Relaxed crystal structures

Pd8In2Se (P4/mmm), relaxed in r2SCAN:
{"group": "P4/mmm", "cell": {"a": 4.03, "c": 11.035}, "sites": [["Pd", "2e", 0, 0.5, 0.5], ["Pd", "2g", 0, 0, 0.3205], ["Pd", "4i", 0, 0.5, 0.1415], ["In", "2h", 0.5, 0.5, 0.3231], ["Se", "1a", 0, 0, 0]]}

W9In (P4/mmm), relaxed in r2SCAN:
{"group": "P4/mmm", "cell": {"a": 3.183, "c": 16.173}, "sites": [["In", "1a", 0, 0, 0], ["W", "2h", 0.5, 0.5, 0.1164], ["W", "2g", 0, 0, 0.2061], ["W", "2h", 0.5, 0.5, 0.306], ["W", "2g", 0, 0, 0.402], ["W", "1d", 0.5, 0.5, 0.5]]}

W15Pd3In2 (P4/mmm), relaxed in r2SCAN:
{"group": "P4/mmm", "cell": {"a": 3.176, "c": 32.1}, "sites": [["Pd", "1a", 0, 0, 0], ["In", "2h", 0.5, 0.5, 0.0539], ["Pd", "2g", 0, 0, 0.107], ["W", "2h", 0.5, 0.5, 0.1582], ["W", "2g", 0, 0, 0.2042], ["W", "2h", 0.5, 0.5, 0.2538], ["W", "2g", 0, 0, 0.3029], ["W", "2h", 0.5, 0.5, 0.3522], ["W", "2g", 0, 0, 0.4014], ["W", "2h", 0.5, 0.5, 0.4507], ["W", "1b", 0, 0, 0.5]]}

W7In (P4/mmm), no spin, relaxed in r2SCAN:
{"group": "P4/mmm", "cell": {"a": 4.493, "c": 6.503}, "sites": [["In", "1a", 0, 0, 0], ["W", "1c", 0.5, 0.5, 0], ["W", "4i", 0, 0.5, 0.2635], ["W", "1b", 0, 0, 0.5], ["W", "1d", 0.5, 0.5, 0.5]]}

Nb2W7In (P4/mmm), no spin, relaxed in r2SCAN:
{"group": "P4/mmm", "cell": {"a": 3.191, "c": 16.565}, "sites": [["In", "1a", 0, 0, 0], ["Nb", "2h", 0.5, 0.5, 0.1192], ["W", "2g", 0, 0, 0.2151], ["W", "2h", 0.5, 0.5, 0.3094], ["W", "2g", 0, 0, 0.4052], ["W", "1d", 0.5, 0.5, 0.5]]}

Ti3W15In2 (P4/mmm), no spin, relaxed in r2SCAN:
{"group": "P4/mmm", "cell": {"a": 3.179, "c": 32.618}, "sites": [["Ti", "1a", 0, 0, 0], ["In", "2h", 0.5, 0.5, 0.0576], ["Ti", "2g", 0, 0, 0.1154], ["W", "2h", 0.5, 0.5, 0.1614], ["W", "2g", 0, 0, 0.2089], ["W", "2h", 0.5, 0.5, 0.2584], ["W", "2g", 0, 0, 0.3058], ["W", "2h", 0.5, 0.5, 0.3548], ["W", "2g", 0, 0, 0.4029], ["W", "2h", 0.5, 0.5, 0.4516], ["W", "1b", 0, 0, 0.5]]}

Ti3W15In2 (P4/mmm), relaxed in r2SCAN:
{"group": "P4/mmm", "cell": {"a": 3.179, "c": 32.627}, "sites": [["Ti", "1a", 0, 0, 0], ["In", "2h", 0.5, 0.5, 0.0576], ["Ti", "2g", 0, 0, 0.1153], ["W", "2h", 0.5, 0.5, 0.1614], ["W", "2g", 0, 0, 0.2088], ["W", "2h", 0.5, 0.5, 0.2583], ["W", "2g", 0, 0, 0.3058], ["W", "2h", 0.5, 0.5, 0.3548], ["W", "2g", 0, 0, 0.4029], ["W", "2h", 0.5, 0.5, 0.4516], ["W", "1b", 0, 0, 0.5]]}

Nb2W13Pd3In2 (P4/mmm), no spin, relaxed in r2SCAN:
{"group": "P4/mmm", "cell": {"a": 3.181, "c": 32.439}, "sites": [["Pd", "1a", 0, 0, 0], ["In", "2h", 0.5, 0.5, 0.0532], ["Pd", "2g", 0, 0, 0.1077], ["Nb", "2h", 0.5, 0.5, 0.1579], ["W", "2g", 0, 0, 0.2081], ["W", "2h", 0.5, 0.5, 0.2557], ["W", "2g", 0, 0, 0.3056], ["W", "2h", 0.5, 0.5, 0.3535], ["W", "2g", 0, 0, 0.4026], ["W", "2h", 0.5, 0.5, 0.4512], ["W", "1b", 0, 0, 0.5]]}

NbW3 (Fm-3m), no spin, relaxed in r2SCAN:
{"group": "Fm-3m", "cell": {"a": 6.39}, "sites": [["Nb", "4a", 0, 0, 0], ["W", "4b", 0.5, 0.5, 0.5], ["W", "8c", 0.25, 0.25, 0.25]]}
